Relaxed structures from a DFT study of the reaction Ge2H6(g) + H* → GeH3* + GeH4(g) (exchange with a surface group; the molecule's Ge atom gives one of its own H atoms to the leaving group, and takes the surface's) at a surface Si atom on H-covered Si0.75Ge0.25(001)-2×1, strained to the lattice of Si (−1.0%)

They can include metastable forms and reference structures, such as a clean host or a free molecule. Learned potentials proposed many of the starting structures, and made any amorphous part.

A slab (Ge29H54Si85), relaxed in r2SCAN+rVV10 with the first 64 atoms held:
168
Lattice="15.3748 0 0 0 15.3748 0 0 0 27.5" pbc="T T F"
H 1.922 0.796 6.033
H 5.766 0.796 6.033
H 9.609 0.796 6.033
H 13.453 0.758 6
H 1.922 3.047 6.033
H 5.766 3.047 6.033
H 9.609 3.047 6.033
H 13.453 3.085 6
H 1.922 4.64 6.033
H 5.766 4.64 6.033
H 9.609 4.602 6
H 13.453 4.602 6
H 1.922 6.891 6.033
H 5.766 6.891 6.033
H 9.609 6.929 6
H 13.453 6.929 6
H 1.922 8.446 6
H 5.766 8.483 6.033
H 9.609 8.483 6.033
H 13.453 8.483 6.033
H 5.766 10.735 6.033
H 9.609 10.735 6.033
H 13.453 10.735 6.033
H 1.922 10.773 6
H 1.922 12.327 6.033
H 5.766 12.327 6.033
H 9.609 12.327 6.033
H 13.453 12.327 6.033
H 1.922 14.579 6.033
H 5.766 14.579 6.033
H 9.609 14.579 6.033
H 13.453 14.579 6.033
Si 1.922 1.922 7.009
Si 5.766 1.922 7.009
Si 9.609 1.922 7.009
Ge 13.453 1.922 7.009
Si 1.922 5.766 7.009
Si 5.766 5.766 7.009
Ge 9.609 5.766 7.009
Ge 13.453 5.766 7.009
Ge 1.922 9.609 7.009
Si 5.766 9.609 7.009
Si 9.609 9.609 7.009
Si 13.453 9.609 7.009
Si 1.922 13.453 7.009
Si 5.766 13.453 7.009
Si 9.609 13.453 7.009
Si 13.453 13.453 7.009
Si 0 1.922 8.391
Ge 3.844 1.922 8.391
Si 7.687 1.922 8.391
Si 11.531 1.922 8.391
Ge 0 5.766 8.391
Si 3.844 5.766 8.391
Si 7.687 5.766 8.391
Si 11.531 5.766 8.391
Si 0 9.609 8.391
Si 3.844 9.609 8.391
Si 7.687 9.609 8.391
Si 11.531 9.609 8.391
Ge 0 13.453 8.391
Ge 3.844 13.453 8.391
Si 7.687 13.453 8.391
Si 11.531 13.453 8.391
Si 7.632 3.847 9.742
Si 11.575 3.842 9.737
Si 7.679 11.529 9.742
Si 11.544 11.531 9.739
Si 7.657 0 9.76
Ge 11.562 -0.001 9.793
Si 15.347 0.025 9.777
Si 15.347 3.817 9.773
Si 3.86 3.869 9.771
Si 0.007 7.713 9.764
Si 3.866 7.69 9.754
Ge 7.65 7.686 9.795
Ge 11.545 7.689 9.779
Si 3.857 11.507 9.764
Si 15.372 11.506 9.762
Ge 3.874 15.371 9.843
Si 9.612 11.529 11.047
Si 1.883 0.007 11.106
Si 1.915 3.844 11.061
Ge 9.604 3.846 11.06
Si 1.934 7.691 11.065
Si 9.606 7.693 11.125
Si 1.928 11.522 11.065
Si 9.577 15.372 11.083
Si 13.484 0.009 11.238
Si 13.447 3.804 11.188
Si 5.755 3.852 11.187
Si 5.724 7.688 11.218
Ge 13.496 7.713 11.241
Ge 5.774 11.547 11.219
Ge 13.456 11.538 11.208
Si 5.809 15.353 11.248
Si 1.909 1.938 12.4
Si 9.606 1.904 12.412
Si 1.907 5.763 12.385
Si 9.624 5.776 12.431
Si 1.924 9.607 12.397
Si 9.625 9.63 12.405
Si 1.921 13.444 12.394
Si 9.594 13.442 12.376
Ge 5.738 1.934 12.641
Si 13.421 1.92 12.623
Si 13.493 13.477 12.629
Ge 13.461 5.716 12.651
Ge 5.731 5.765 12.653
Ge 5.77 9.582 12.693
Si 13.461 9.636 12.674
Si 5.785 13.468 12.671
Ge 0.069 1.937 13.925
Si 11.419 1.919 13.889
Si 3.692 1.953 13.905
Si 0.125 5.757 13.906
Si 3.682 5.761 13.915
Si 11.426 5.757 13.919
Si 0.109 9.62 13.891
Si 3.702 9.583 13.93
Si 7.842 9.62 13.934
Si 11.442 9.618 13.896
Si 0.115 13.441 13.896
Si 7.815 13.434 13.903
Si 3.74 13.457 13.876
Ge 11.449 13.457 13.891
Ge 7.796 1.902 13.962
Ge 7.805 5.798 13.971
Si 10.826 0.018 15.141
Si 10.888 3.834 15.148
Si 0.666 7.693 15.111
Si 3.06 7.673 15.127
Si 10.883 7.697 15.125
Si 0.684 11.53 15.133
Si 8.425 11.537 15.144
Si 10.828 11.514 15.141
Si 0.685 15.347 15.141
Ge 3.124 0.002 15.155
Si 0.717 3.873 15.171
Si 3.114 3.853 15.151
Si 8.491 7.741 15.17
Ge 3.126 11.538 15.164
Si 8.427 15.319 15.162
Ge 8.455 3.842 15.259
H 5.76 9.426 16.44
H 11.389 0.013 16.523
H 3.682 3.847 16.531
H 11.491 3.812 16.513
H 0.117 7.692 16.5
H 3.541 7.659 16.539
H 11.444 7.714 16.509
H 0.125 11.527 16.517
H 11.38 11.527 16.528
H 7.885 11.553 16.535
H 0.137 15.331 16.529
H 0.165 3.889 16.558
H 5.803 5.959 16.551
H 8.024 7.755 16.587
H 3.684 11.568 16.593
H 7.892 15.292 16.555
H 3.695 15.369 16.58
H 7.916 3.836 16.697
Ge 5.736 8.944 17.891
Ge 5.77 6.535 17.967
H 4.471 9.489 18.548
H 6.953 9.528 18.603
H 4.523 6.001 18.666
H 7.005 6.037 18.711

A slab (Ge29H54Si85), relaxed in r2SCAN+rVV10 with the first 64 atoms held:
168
Lattice="15.3748 0 0 0 15.3748 0 0 0 27.5" pbc="T T F"
H 1.922 0.796 6.033
H 5.766 0.796 6.033
H 9.609 0.796 6.033
H 13.453 0.758 6
H 1.922 3.047 6.033
H 5.766 3.047 6.033
H 9.609 3.047 6.033
H 13.453 3.085 6
H 1.922 4.64 6.033
H 5.766 4.64 6.033
H 9.609 4.602 6
H 13.453 4.602 6
H 1.922 6.891 6.033
H 5.766 6.891 6.033
H 9.609 6.929 6
H 13.453 6.929 6
H 1.922 8.446 6
H 5.766 8.483 6.033
H 9.609 8.483 6.033
H 13.453 8.483 6.033
H 5.766 10.735 6.033
H 9.609 10.735 6.033
H 13.453 10.735 6.033
H 1.922 10.773 6
H 1.922 12.327 6.033
H 5.766 12.327 6.033
H 9.609 12.327 6.033
H 13.453 12.327 6.033
H 1.922 14.579 6.033
H 5.766 14.579 6.033
H 9.609 14.579 6.033
H 13.453 14.579 6.033
Si 1.922 1.922 7.009
Si 5.766 1.922 7.009
Si 9.609 1.922 7.009
Ge 13.453 1.922 7.009
Si 1.922 5.766 7.009
Si 5.766 5.766 7.009
Ge 9.609 5.766 7.009
Ge 13.453 5.766 7.009
Ge 1.922 9.609 7.009
Si 5.766 9.609 7.009
Si 9.609 9.609 7.009
Si 13.453 9.609 7.009
Si 1.922 13.453 7.009
Si 5.766 13.453 7.009
Si 9.609 13.453 7.009
Si 13.453 13.453 7.009
Si 0 1.922 8.391
Ge 3.844 1.922 8.391
Si 7.687 1.922 8.391
Si 11.531 1.922 8.391
Ge 0 5.766 8.391
Si 3.844 5.766 8.391
Si 7.687 5.766 8.391
Si 11.531 5.766 8.391
Si 0 9.609 8.391
Si 3.844 9.609 8.391
Si 7.687 9.609 8.391
Si 11.531 9.609 8.391
Ge 0 13.453 8.391
Ge 3.844 13.453 8.391
Si 7.687 13.453 8.391
Si 11.531 13.453 8.391
Si 7.634 3.847 9.74
Si 11.579 3.842 9.737
Si 7.681 11.529 9.742
Si 11.545 11.53 9.742
Si 7.658 0 9.759
Ge 11.565 -0.001 9.791
Si 15.348 0.026 9.778
Si 15.346 3.818 9.775
Si 3.858 3.868 9.769
Si 0.005 7.714 9.764
Si 3.865 7.69 9.753
Ge 7.651 7.686 9.795
Ge 11.545 7.69 9.78
Si 3.856 11.507 9.764
Si 15.371 11.505 9.765
Ge 3.873 15.372 9.842
Si 9.612 11.526 11.05
Si 1.883 0.006 11.106
Si 9.579 -0.001 11.079
Si 1.914 3.844 11.062
Ge 9.607 3.844 11.057
Si 1.933 7.692 11.064
Si 9.606 7.696 11.126
Si 1.927 11.521 11.068
Si 13.485 0.01 11.239
Si 5.754 3.847 11.179
Si 13.447 3.808 11.196
Si 5.724 7.691 11.214
Ge 13.495 7.713 11.246
Ge 5.774 11.548 11.214
Ge 13.456 11.532 11.217
Si 5.808 15.354 11.245
Si 1.909 1.937 12.4
Si 9.606 1.904 12.411
Si 1.905 5.765 12.385
Si 9.63 5.774 12.423
Si 1.924 9.605 12.401
Si 9.621 9.628 12.415
Si 1.921 13.444 12.395
Si 9.598 13.445 12.37
Ge 5.738 1.933 12.637
Si 13.421 1.921 12.626
Ge 5.727 5.76 12.636
Si 13.494 13.477 12.629
Ge 13.461 5.722 12.665
Ge 5.769 9.587 12.688
Si 13.459 9.627 12.689
Si 5.783 13.469 12.666
Ge 0.071 1.938 13.927
Si 11.418 1.92 13.89
Si 3.694 1.951 13.903
Si 0.133 5.763 13.917
Si 3.686 5.763 13.904
Ge 7.802 5.792 13.943
Si 11.418 5.763 13.928
Si 0.114 9.611 13.902
Si 3.706 9.581 13.928
Si 7.833 9.62 13.941
Si 11.433 9.61 13.912
Si 0.115 13.441 13.896
Si 7.816 13.44 13.888
Si 3.741 13.457 13.877
Ge 11.449 13.458 13.889
Ge 7.794 1.901 13.959
Si 10.824 0.018 15.14
Si 10.881 3.835 15.149
Si 3.121 3.855 15.144
Si 0.699 7.692 15.131
Si 3.102 7.67 15.144
Si 10.848 7.694 15.147
Si 0.683 11.529 15.132
Si 8.426 11.549 15.132
Si 10.827 11.518 15.143
Si 0.687 15.346 15.141
Ge 3.126 0.002 15.155
Ge 8.448 3.847 15.249
Si 0.723 3.873 15.173
Si 8.449 7.725 15.169
Ge 3.124 11.536 15.162
Si 8.425 15.318 15.158
H 11.385 0.012 16.524
H 11.479 3.811 16.516
H 3.696 3.856 16.522
H 0.142 7.69 16.516
H 3.643 7.652 16.534
H 11.408 7.706 16.531
H 0.129 11.531 16.518
H 11.372 11.539 16.533
H 7.886 11.612 16.52
H 0.14 15.331 16.53
H 7.887 15.285 16.55
H 0.177 3.887 16.561
H 7.905 7.685 16.556
H 3.673 11.565 16.595
H 3.698 15.369 16.58
H 7.902 3.854 16.685
H 5.882 9.569 16.664
H 9.325 9.754 17.926
Ge 6.055 9.922 18.14
H 5.81 11.418 18.305
H 4.996 9.166 18.939
Ge 8.253 9.358 18.937
H 8.369 7.86 19.194
H 8.526 10.099 20.243

A slab (Ge29H54Si85), relaxed in r2SCAN+rVV10 with the first 64 atoms held:
168
Lattice="15.3748 0 0 0 15.3748 0 0 0 27.5" pbc="T T F"
H 1.922 0.796 6.033
H 5.766 0.796 6.033
H 9.609 0.796 6.033
H 13.453 0.758 6
H 1.922 3.047 6.033
H 5.766 3.047 6.033
H 9.609 3.047 6.033
H 13.453 3.085 6
H 1.922 4.64 6.033
H 5.766 4.64 6.033
H 9.609 4.602 6
H 13.453 4.602 6
H 1.922 6.891 6.033
H 5.766 6.891 6.033
H 9.609 6.929 6
H 13.453 6.929 6
H 1.922 8.446 6
H 5.766 8.483 6.033
H 9.609 8.483 6.033
H 13.453 8.483 6.033
H 5.766 10.735 6.033
H 9.609 10.735 6.033
H 13.453 10.735 6.033
H 1.922 10.773 6
H 1.922 12.327 6.033
H 5.766 12.327 6.033
H 9.609 12.327 6.033
H 13.453 12.327 6.033
H 1.922 14.579 6.033
H 5.766 14.579 6.033
H 9.609 14.579 6.033
H 13.453 14.579 6.033
Si 1.922 1.922 7.009
Si 5.766 1.922 7.009
Si 9.609 1.922 7.009
Ge 13.453 1.922 7.009
Si 1.922 5.766 7.009
Si 5.766 5.766 7.009
Ge 9.609 5.766 7.009
Ge 13.453 5.766 7.009
Ge 1.922 9.609 7.009
Si 5.766 9.609 7.009
Si 9.609 9.609 7.009
Si 13.453 9.609 7.009
Si 1.922 13.453 7.009
Si 5.766 13.453 7.009
Si 9.609 13.453 7.009
Si 13.453 13.453 7.009
Si 0 1.922 8.391
Ge 3.844 1.922 8.391
Si 7.687 1.922 8.391
Si 11.531 1.922 8.391
Ge 0 5.766 8.391
Si 3.844 5.766 8.391
Si 7.687 5.766 8.391
Si 11.531 5.766 8.391
Si 0 9.609 8.391
Si 3.844 9.609 8.391
Si 7.687 9.609 8.391
Si 11.531 9.609 8.391
Ge 0 13.453 8.391
Ge 3.844 13.453 8.391
Si 7.687 13.453 8.391
Si 11.531 13.453 8.391
Si 7.633 3.846 9.74
Si 11.577 3.843 9.739
Si 7.681 11.53 9.741
Si 11.546 11.531 9.741
Si 7.658 0 9.76
Ge 11.563 -0.001 9.793
Si 15.347 0.025 9.778
Si 15.345 3.818 9.776
Si 3.858 3.868 9.77
Si 0.005 7.713 9.764
Si 3.865 7.69 9.752
Ge 7.652 7.686 9.794
Ge 11.546 7.689 9.78
Si 3.856 11.508 9.763
Si 15.371 11.505 9.764
Ge 3.873 15.371 9.843
Si 9.613 11.529 11.046
Si 1.883 0.007 11.107
Si 1.915 3.844 11.063
Ge 9.604 3.845 11.059
Si 1.933 7.691 11.062
Si 9.607 7.693 11.125
Si 1.927 11.522 11.066
Si 9.577 15.371 11.083
Si 13.484 0.009 11.241
Si 5.755 3.848 11.181
Si 13.447 3.808 11.196
Si 5.725 7.688 11.213
Ge 13.495 7.713 11.246
Ge 13.457 11.534 11.216
Ge 5.774 11.551 11.213
Si 5.809 15.353 11.246
Si 1.908 1.938 12.401
Si 9.606 1.903 12.411
Si 1.905 5.765 12.385
Si 9.625 5.775 12.429
Si 1.923 9.605 12.396
Si 9.625 9.63 12.404
Si 1.921 13.444 12.394
Si 9.594 13.442 12.376
Ge 5.738 1.933 12.638
Si 13.421 1.921 12.627
Ge 5.73 5.76 12.641
Si 13.493 13.476 12.632
Ge 13.461 5.722 12.665
Ge 5.771 9.586 12.681
Si 13.462 9.629 12.687
Si 5.785 13.468 12.669
Ge 0.07 1.939 13.928
Si 11.417 1.921 13.891
Si 3.693 1.953 13.904
Si 0.133 5.764 13.917
Si 3.686 5.762 13.905
Si 11.417 5.76 13.928
Si 0.117 9.613 13.902
Si 3.707 9.581 13.917
Si 7.84 9.621 13.924
Si 11.433 9.615 13.904
Si 0.117 13.44 13.898
Si 7.815 13.432 13.902
Si 3.742 13.458 13.874
Ge 11.447 13.455 13.891
Ge 7.795 1.9 13.957
Ge 7.801 5.796 13.96
Si 10.824 0.017 15.141
Si 3.118 3.856 15.146
Si 0.702 7.693 15.131
Si 3.105 7.674 15.139
Si 10.853 7.698 15.135
Si 0.69 11.529 15.134
Si 8.421 11.534 15.145
Si 10.825 11.515 15.146
Si 0.687 15.347 15.142
Ge 3.126 0.002 15.155
Si 10.882 3.833 15.153
Si 0.72 3.875 15.175
Si 8.449 7.741 15.176
Ge 3.132 11.535 15.158
Si 8.425 15.318 15.16
Ge 8.447 3.842 15.255
H 11.385 0.012 16.524
H 11.487 3.807 16.517
H 3.695 3.857 16.523
H 0.147 7.693 16.517
H 3.656 7.665 16.526
H 11.451 7.716 16.502
H 0.136 11.528 16.52
H 7.867 11.548 16.531
H 11.383 11.537 16.53
H 0.141 15.331 16.531
H 0.168 3.893 16.562
H 7.896 7.754 16.562
H 3.695 11.556 16.586
H 7.888 15.292 16.553
H 3.698 15.369 16.58
H 7.896 3.833 16.688
H 9.618 5.827 17.718
H 9.856 9.571 17.75
H 11.656 6.412 18.996
Ge 10.136 6.529 18.971
Ge 9.451 8.832 19.023
H 7.936 8.929 19.169
H 9.572 5.808 20.192
H 10.099 9.533 20.214

A slab (Ge28H50Si85), relaxed in r2SCAN+rVV10 with the first 64 atoms held:
163
Lattice="15.3748 0 0 0 15.3748 0 0 0 27.5" pbc="T T F"
H 1.922 0.796 6.033
H 5.766 0.796 6.033
H 9.609 0.796 6.033
H 13.453 0.758 6
H 1.922 3.047 6.033
H 5.766 3.047 6.033
H 9.609 3.047 6.033
H 13.453 3.085 6
H 1.922 4.64 6.033
H 5.766 4.64 6.033
H 9.609 4.602 6
H 13.453 4.602 6
H 1.922 6.891 6.033
H 5.766 6.891 6.033
H 9.609 6.929 6
H 13.453 6.929 6
H 1.922 8.446 6
H 5.766 8.483 6.033
H 9.609 8.483 6.033
H 13.453 8.483 6.033
H 5.766 10.735 6.033
H 9.609 10.735 6.033
H 13.453 10.735 6.033
H 1.922 10.773 6
H 1.922 12.327 6.033
H 5.766 12.327 6.033
H 9.609 12.327 6.033
H 13.453 12.327 6.033
H 1.922 14.579 6.033
H 5.766 14.579 6.033
H 9.609 14.579 6.033
H 13.453 14.579 6.033
Si 1.922 1.922 7.009
Si 5.766 1.922 7.009
Si 9.609 1.922 7.009
Ge 13.453 1.922 7.009
Si 1.922 5.766 7.009
Si 5.766 5.766 7.009
Ge 9.609 5.766 7.009
Ge 13.453 5.766 7.009
Ge 1.922 9.609 7.009
Si 5.766 9.609 7.009
Si 9.609 9.609 7.009
Si 13.453 9.609 7.009
Si 1.922 13.453 7.009
Si 5.766 13.453 7.009
Si 9.609 13.453 7.009
Si 13.453 13.453 7.009
Si 0 1.922 8.391
Ge 3.844 1.922 8.391
Si 7.687 1.922 8.391
Si 11.531 1.922 8.391
Ge 0 5.766 8.391
Si 3.844 5.766 8.391
Si 7.687 5.766 8.391
Si 11.531 5.766 8.391
Si 0 9.609 8.391
Si 3.844 9.609 8.391
Si 7.687 9.609 8.391
Si 11.531 9.609 8.391
Ge 0 13.453 8.391
Ge 3.844 13.453 8.391
Si 7.687 13.453 8.391
Si 11.531 13.453 8.391
Si 7.634 3.847 9.74
Si 11.578 3.843 9.738
Si 7.682 11.53 9.741
Si 11.546 11.531 9.741
Si 7.658 0 9.76
Ge 11.563 -0.001 9.793
Si 15.347 0.025 9.778
Si 15.346 3.818 9.776
Si 3.859 3.868 9.77
Si 0.005 7.713 9.764
Si 3.864 7.69 9.752
Ge 7.651 7.686 9.794
Ge 11.546 7.689 9.78
Si 3.856 11.508 9.763
Si 15.371 11.505 9.764
Ge 3.873 15.371 9.842
Si 9.614 11.529 11.046
Si 1.883 0.006 11.107
Si 1.915 3.844 11.063
Ge 9.605 3.844 11.059
Si 1.933 7.691 11.062
Si 9.607 7.693 11.124
Si 1.927 11.522 11.066
Si 9.578 15.372 11.083
Si 13.484 0.009 11.242
Si 5.756 3.849 11.181
Si 13.447 3.808 11.196
Si 5.724 7.688 11.211
Ge 13.495 7.714 11.247
Ge 5.775 11.55 11.213
Ge 13.457 11.535 11.216
Si 5.809 15.353 11.245
Si 1.909 1.938 12.4
Si 9.606 1.904 12.412
Si 1.905 5.765 12.385
Si 9.627 5.776 12.427
Si 1.922 9.605 12.396
Si 9.626 9.629 12.403
Si 1.921 13.443 12.395
Si 9.595 13.442 12.376
Ge 5.738 1.933 12.637
Si 13.421 1.921 12.627
Ge 5.729 5.762 12.641
Si 13.493 13.476 12.633
Ge 13.46 5.722 12.666
Ge 5.769 9.584 12.681
Si 13.46 9.631 12.687
Si 5.784 13.469 12.667
Ge 0.071 1.938 13.927
Si 11.417 1.921 13.892
Si 3.694 1.952 13.904
Si 0.132 5.763 13.917
Si 3.686 5.763 13.906
Si 11.417 5.763 13.93
Si 0.115 9.614 13.901
Si 3.706 9.58 13.919
Si 7.839 9.617 13.921
Si 11.432 9.615 13.906
Si 0.117 13.44 13.899
Si 7.813 13.435 13.899
Si 3.742 13.457 13.875
Ge 11.447 13.455 13.894
Ge 7.794 1.901 13.958
Ge 7.803 5.8 13.954
Si 10.823 0.018 15.142
Si 3.12 3.855 15.145
Si 0.696 7.693 15.128
Si 3.098 7.674 15.14
Si 10.846 7.699 15.138
Si 0.691 11.528 15.135
Si 8.415 11.535 15.137
Si 10.819 11.514 15.145
Si 0.688 15.347 15.142
Ge 3.127 0.002 15.155
Si 10.879 3.835 15.152
Si 0.723 3.873 15.173
Si 8.446 7.741 15.186
Ge 3.134 11.534 15.16
Si 8.424 15.319 15.16
Ge 8.446 3.846 15.252
H 11.384 0.013 16.525
H 11.479 3.812 16.518
H 3.695 3.856 16.523
H 0.141 7.693 16.514
H 3.634 7.665 16.532
H 11.406 7.716 16.523
H 0.137 11.527 16.521
H 11.367 11.527 16.534
H 7.866 11.551 16.525
H 0.141 15.331 16.53
H 0.176 3.887 16.561
H 3.698 11.552 16.588
H 7.886 15.292 16.552
H 3.699 15.37 16.579
H 7.9 3.84 16.688
H 6.109 7.56 17.419
Ge 7.627 7.725 17.411
H 7.98 9.022 18.135
H 8.242 6.561 18.183
